Relaxed point defects in AlY4Si3 (I4/mcm)

Each is one defect in a periodic cell, named by the atoms that it adds and removes. Nearby atoms may have rearranged, and its site needn't be the most stable one. Unless it was free, the lattice is the bulk crystal's, which may come from another functional.

One Y vacancy (Al8Si24Y31, net moment 4.4 μB), relaxed in r2SCAN:
63
Lattice="-7.0005 -7.0005 0 7.0005 -7.0005 0 0 0 14.5943" pbc="T T T"
Al -0.001 -13.982 0.004
Si 0.874 -11.32 0.025
Al -3.481 -10.502 0.004
Si -0.819 -9.627 0.025
Si -4.333 -7.833 0.016
Si 4.342 -6.159 0.009
Si 0.868 -4.342 0.007
Si -0.842 -2.632 0.007
Al 3.464 -10.48 0.084
Si 2.608 -7.893 0.064
Al 0.021 -7.036 0.084
Y -1.207 -11.708 2.034
Y 4.698 -8.268 2.064
Y -2.213 -8.211 2.054
Y 2.233 -5.803 2.064
Y -4.711 -5.713 2.054
Y -1.227 -4.728 2.056
Y 1.258 -2.242 2.05
Si 0.008 -13.985 3.595
Si -3.484 -10.493 3.595
Si -0.031 -6.968 3.646
Si -3.467 -3.532 3.646
Y 2.233 -8.268 5.129
Y -4.747 -8.248 5.244
Y 4.738 -5.763 5.223
Y 1.248 -4.734 5.226
Y -1.233 -2.252 5.226
Y 1.243 -11.77 5.268
Y -1.269 -9.257 5.268
Y -2.273 -5.773 5.253
Si -0.861 -11.362 7.298
Al 3.499 -10.495 7.269
Si 0.857 -9.644 7.274
Si -2.659 -7.865 7.313
Si 4.336 -7.869 7.27
Al 0.006 -7.002 7.269
Al 6.988 -7.005 7.301
Si -4.365 -6.16 7.313
Si 2.632 -6.165 7.27
Si -0.855 -4.355 7.291
Al 3.496 -3.512 7.301
Si 0.855 -2.646 7.3
Y 2.256 -8.244 9.342
Y -2.259 -5.759 9.35
Y 1.239 -4.749 9.347
Y -1.248 -2.261 9.347
Y 1.239 -11.735 9.355
Y -1.234 -9.262 9.355
Y -4.747 -8.247 9.367
Y 4.731 -5.77 9.352
Si 0.003 -6.993 10.957
Si 6.988 -7.005 10.963
Si -3.492 -3.498 10.957
Si 3.496 -3.512 10.963
Y -1.231 -11.732 12.542
Y 1.23 -9.271 12.484
Y -1.227 -4.727 12.54
Y 1.254 -2.247 12.548
Y -2.244 -8.236 12.551
Y 4.722 -8.247 12.559
Y 2.253 -5.779 12.559
Y -4.736 -5.744 12.551
Si -2.63 -6.13 14.589

One Al vacancy (Al7Si24Y32, net moment 5.1 μB), relaxed in r2SCAN:
63
Lattice="-7.0005 -7.0005 0 7.0005 -7.0005 0 0 0 14.5943" pbc="T T T"
Si 0.895 -11.283 0
Si -0.821 -9.626 0
Si -4.282 -7.895 0
Si 2.626 -7.821 0
Al 0 -7.001 0
Si -2.626 -6.18 0
Si 4.282 -6.106 0
Si 0.821 -4.375 0
Al -3.5 -3.5 0
Al 3.5 -3.5 0
Si -0.895 -2.718 0
Y -1.218 -11.743 2.01
Y 4.743 -8.218 2.01
Y -4.743 -5.783 2.01
Y 1.218 -2.258 2.01
Y 1.252 -9.232 2.075
Y -2.231 -8.253 2.075
Y 2.231 -5.748 2.075
Y -1.252 -4.769 2.075
Si 0 0 3.519
Si -3.5 -3.5 3.615
Si 3.5 -3.5 3.615
Si 0 -7.001 3.699
Y 1.231 -11.756 5.219
Y -4.755 -8.231 5.219
Y 4.755 -5.77 5.219
Y -1.231 -2.245 5.219
Y -1.25 -9.274 5.254
Y 2.274 -8.251 5.254
Y -2.274 -5.75 5.254
Y 1.25 -4.727 5.254
Si -0.849 -11.378 7.297
Si 0.859 -9.668 7.297
Si -2.667 -7.859 7.297
Si 4.377 -7.85 7.297
Al 0 -7.001 7.297
Si -4.377 -6.151 7.297
Si 2.667 -6.142 7.297
Si -0.859 -4.333 7.297
Al -3.5 -3.5 7.297
Al 3.5 -3.5 7.297
Si 0.849 -2.623 7.297
Al 0 0 7.297
Y -1.25 -9.274 9.341
Y 2.274 -8.251 9.341
Y -2.274 -5.75 9.341
Y 1.25 -4.727 9.341
Y 1.231 -11.756 9.375
Y -4.755 -8.231 9.375
Y 4.755 -5.77 9.375
Y -1.231 -2.245 9.375
Si 0 -7.001 10.895
Si -3.5 -3.5 10.979
Si 3.5 -3.5 10.979
Si 0 0 11.075
Y 1.252 -9.232 12.519
Y -2.231 -8.253 12.519
Y 2.231 -5.748 12.519
Y -1.252 -4.769 12.519
Y -1.218 -11.743 12.585
Y 4.743 -8.218 12.585
Y -4.743 -5.783 12.585
Y 1.218 -2.258 12.585

One Si vacancy (Al8Si23Y32, net moment 2.9 μB), relaxed in r2SCAN:
63
Lattice="-7.0005 -7.0005 0 7.0005 -7.0005 0 0 0 14.5943" pbc="T T T"
Al -0.02 -13.969 0
Si 0.885 -11.344 0
Al -3.468 -10.521 0
Si -0.843 -9.616 0
Si -4.356 -7.857 0
Al -0.043 -6.976 0
Si -2.633 -6.134 0
Si 4.379 -6.122 0
Si 0.866 -4.334 0
Al -3.476 -3.543 0
Si -0.833 -2.634 0
Y 1.303 -9.198 1.962
Y 4.707 -8.229 2.003
Y 2.272 -5.794 2.003
Y -1.209 -11.71 2.061
Y -2.277 -8.241 2.066
Y -4.741 -5.777 2.066
Y -1.235 -4.735 2.076
Y 1.239 -2.261 2.059
Si 3.5 -10.496 3.616
Si 0.005 -7 3.616
Si 6.975 -7.004 3.627
Si 3.497 -3.525 3.627
Y 1.242 -11.745 5.233
Y -1.245 -9.259 5.233
Y -4.745 -8.245 5.238
Y 2.256 -8.245 5.221
Y -2.269 -5.77 5.237
Y 1.235 -4.753 5.226
Y -1.253 -2.265 5.226
Y 4.736 -5.765 5.251
Si -0.852 -11.353 7.297
Si 0.853 -9.648 7.297
Si -2.649 -7.863 7.297
Si 4.343 -7.869 7.297
Al -0.001 -7.002 7.297
Si 2.632 -6.158 7.297
Si -4.363 -6.149 7.297
Si -0.861 -4.362 7.297
Al -3.502 -3.501 7.297
Al 3.486 -3.509 7.297
Si 0.846 -2.654 7.297
Al -0.009 -0.014 7.297
Y 4.736 -5.765 9.344
Y 1.242 -11.745 9.362
Y -1.245 -9.259 9.362
Y -4.745 -8.245 9.356
Y 2.256 -8.245 9.373
Y -2.269 -5.77 9.358
Y 1.235 -4.753 9.369
Y -1.253 -2.265 9.369
Si 3.5 -10.496 10.978
Si 0.005 -7 10.978
Si 6.975 -7.004 10.967
Si 3.497 -3.525 10.967
Y -1.209 -11.71 12.533
Y -2.277 -8.241 12.528
Y -4.741 -5.777 12.528
Y -1.235 -4.735 12.519
Y 1.239 -2.261 12.535
Y 1.303 -9.198 12.633
Y 4.707 -8.229 12.591
Y 2.272 -5.794 12.591
